Relaxed structures: Fm-3m Ag(111) on Fm-3m ZrO2(110)

10 cells of Ag(111) on 4 of ZrO2(110), with [1-21] along [001]; the film is strained by +1.6% and −0.4% in the plane and −0.3% along its normal. The learned potential PET-MAD placed the film on the substrate, for up to three pairs of terminations. DFT then relaxed up to 6 Å on each side of the interface, with the rest of the substrate held and the rest of the film rigid, and the same atoms of each slab alone.

The interface (Ag50O88Zr44), relaxed in r2SCAN+rVV10:
182
Lattice="0 5.0807 0 -14.3704 0 0 0 0 43.2" pbc="T T F"
O -12.574 1.227 6.665
O -8.981 1.227 6.665
O -5.389 1.227 6.665
O -1.796 1.227 6.665
O -12.575 3.863 6.665
O -8.982 3.863 6.665
O -5.389 3.863 6.665
O -1.797 3.863 6.665
Zr -10.777 5.079 6.928
Zr -7.184 5.079 6.928
Zr -3.592 5.079 6.928
Zr 0.001 5.079 6.928
Zr -12.572 2.539 8.319
Zr -8.98 2.539 8.319
Zr -5.387 2.539 8.319
Zr -1.795 2.539 8.319
O -10.777 1.272 8.502
O -7.184 1.272 8.502
O -3.592 1.272 8.502
O 0.001 1.272 8.502
O -14.369 3.796 8.501
O -10.776 3.796 8.501
O -7.184 3.796 8.501
O -3.591 3.796 8.501
O -12.573 1.271 10.295
O -8.981 1.271 10.295
O -5.388 1.271 10.295
O -1.795 1.271 10.295
O -12.574 3.819 10.295
O -8.981 3.819 10.295
O -5.389 3.819 10.295
O -1.796 3.819 10.295
Zr -10.778 0 10.369
Zr -7.186 0 10.369
Zr -3.593 0 10.369
Zr 0 0 10.369
O -10.778 1.27 12.084
O -7.185 1.27 12.084
O -3.593 1.27 12.084
O 0 1.27 12.084
Zr -12.574 2.54 12.084
Zr -8.982 2.54 12.084
Zr -5.389 2.54 12.084
Zr -1.796 2.54 12.084
O -10.778 3.811 12.084
O -7.185 3.811 12.084
O -3.593 3.811 12.084
O 0 3.811 12.084
Zr -10.778 0 13.88
Zr -7.185 0 13.88
Zr -3.593 0 13.88
Zr 0 0 13.88
O -12.574 1.27 13.88
O -8.982 1.27 13.88
O -5.389 1.27 13.88
O -1.796 1.27 13.88
O -12.574 3.811 13.88
O -8.982 3.811 13.88
O -5.389 3.811 13.88
O -1.796 3.811 13.88
O -10.778 1.27 15.677
O -7.185 1.27 15.677
O -3.593 1.27 15.677
O 0 1.27 15.677
Zr -12.574 2.54 15.677
Zr -8.982 2.54 15.677
Zr -5.389 2.54 15.677
Zr -1.796 2.54 15.677
O -10.778 3.811 15.677
O -7.185 3.811 15.677
O -3.593 3.811 15.677
O 0 3.811 15.677
Zr -10.778 0 17.473
Zr -7.185 0 17.473
Zr -3.593 0 17.473
Zr 0 0 17.473
O -12.574 1.27 17.473
O -8.982 1.27 17.473
O -5.389 1.27 17.473
O -1.796 1.27 17.473
O -12.574 3.811 17.473
O -8.982 3.811 17.473
O -5.389 3.811 17.473
O -1.796 3.811 17.473
O -10.778 1.27 19.269
O -7.185 1.27 19.269
O -3.593 1.27 19.269
O 0 1.27 19.269
Zr -12.574 2.54 19.269
Zr -8.982 2.54 19.269
Zr -5.389 2.54 19.269
Zr -1.796 2.54 19.269
O -10.778 3.811 19.269
O -7.185 3.811 19.269
O -3.593 3.811 19.269
O 0 3.811 19.269
Zr -10.776 0.026 21.006
Zr -7.186 0.031 21.006
Zr -3.592 0.032 21.006
Zr -0.003 0.026 21.006
O -12.574 4.037 21.035
O -8.983 4.034 21.044
O -1.795 4.032 21.048
O -12.575 1.489 21.1
O -8.978 1.489 21.093
O -5.388 1.482 21.081
O -1.8 1.488 21.091
O -5.389 4.024 21.067
O -10.762 1.122 22.875
O -7.171 1.13 22.866
O -3.604 1.131 22.865
O -0.018 1.123 22.874
O -14.359 3.643 22.872
O -10.787 3.642 22.872
O -7.201 3.649 22.877
O -3.579 3.65 22.878
Zr -12.574 2.457 23.032
Zr -8.982 2.463 23.042
Zr -5.389 2.477 23.029
Zr -1.796 2.466 23.041
Zr -14.365 4.985 24.482
Zr -10.783 4.984 24.482
Zr -7.184 4.989 24.478
Zr -3.594 4.99 24.478
O -12.577 1.227 24.679
O -8.951 1.23 24.701
O -5.386 1.226 24.702
O -1.826 1.23 24.703
O -12.572 3.842 24.714
O -9.003 3.844 24.707
O -5.391 3.842 24.677
O -1.775 3.844 24.703
Ag -5.345 1.327 27.123
Ag -8.228 1.329 27.168
Ag -2.46 1.329 27.156
Ag -12.53 3.857 27.16
Ag -9.64 3.855 27.2
Ag -1.048 3.855 27.213
Ag -13.963 1.323 27.259
Ag -11.095 1.322 27.266
Ag -6.774 3.853 27.305
Ag -3.912 3.852 27.313
Ag -9.651 0.471 29.537
Ag -6.781 0.496 29.511
Ag -3.906 0.498 29.509
Ag -1.036 0.473 29.534
Ag -13.96 3.026 29.519
Ag -11.096 3.029 29.516
Ag -8.229 3 29.546
Ag -12.529 0.471 29.556
Ag -5.344 2.993 29.57
Ag -2.459 2.997 29.55
Ag -12.529 2.152 31.864
Ag -9.655 2.152 31.864
Ag -6.781 2.152 31.864
Ag -3.907 2.152 31.864
Ag -1.033 2.152 31.864
Ag -13.966 4.692 31.864
Ag -11.092 4.692 31.864
Ag -8.218 4.692 31.864
Ag -5.344 4.692 31.864
Ag -2.47 4.692 31.864
Ag -13.965 1.294 34.205
Ag -11.091 1.294 34.205
Ag -8.217 1.294 34.205
Ag -5.343 1.294 34.205
Ag -2.468 1.294 34.205
Ag -12.528 3.834 34.205
Ag -9.654 3.834 34.205
Ag -6.779 3.834 34.205
Ag -3.905 3.834 34.205
Ag -1.031 3.834 34.205
Ag -12.528 0.443 36.553
Ag -9.653 0.443 36.553
Ag -6.779 0.443 36.553
Ag -3.905 0.443 36.553
Ag -1.031 0.443 36.553
Ag -13.965 2.983 36.553
Ag -11.091 2.983 36.553
Ag -8.216 2.983 36.553
Ag -5.342 2.983 36.553
Ag -2.468 2.983 36.553

The strained slab of Fm-3m Ag(111) alone (Ag50), relaxed in r2SCAN+rVV10:
50
Lattice="0 5.0807 0 -14.3704 0 0 0 0 22.4" pbc="T T F"
Ag -5.343 1.349 6.548
Ag -2.469 1.35 6.547
Ag -13.965 1.35 6.547
Ag -11.091 1.351 6.547
Ag -8.216 1.351 6.547
Ag -12.528 3.892 6.548
Ag -9.654 3.892 6.547
Ag -6.78 3.89 6.548
Ag -3.906 3.889 6.547
Ag -1.032 3.89 6.548
Ag -12.527 0.484 8.872
Ag -9.653 0.483 8.872
Ag -6.779 0.483 8.872
Ag -3.904 0.483 8.872
Ag -1.03 0.483 8.872
Ag -13.964 3.023 8.872
Ag -11.09 3.025 8.872
Ag -8.216 3.023 8.873
Ag -5.341 3.023 8.872
Ag -2.467 3.023 8.872
Ag -12.526 2.157 11.199
Ag -9.652 2.157 11.199
Ag -6.778 2.157 11.199
Ag -3.903 2.157 11.199
Ag -1.029 2.157 11.199
Ag -13.963 4.698 11.199
Ag -11.089 4.698 11.199
Ag -8.215 4.698 11.199
Ag -5.34 4.698 11.199
Ag -2.466 4.698 11.199
Ag -13.962 1.3 13.539
Ag -11.088 1.3 13.539
Ag -8.213 1.3 13.539
Ag -5.339 1.3 13.539
Ag -2.465 1.3 13.539
Ag -12.524 3.84 13.539
Ag -9.65 3.84 13.539
Ag -6.776 3.84 13.539
Ag -3.902 3.84 13.539
Ag -1.028 3.84 13.539
Ag -12.524 0.448 15.888
Ag -9.65 0.448 15.888
Ag -6.776 0.448 15.888
Ag -3.902 0.448 15.888
Ag -1.028 0.448 15.888
Ag -13.961 2.989 15.888
Ag -11.087 2.989 15.888
Ag -8.213 2.989 15.888
Ag -5.339 2.989 15.888
Ag -2.465 2.989 15.888
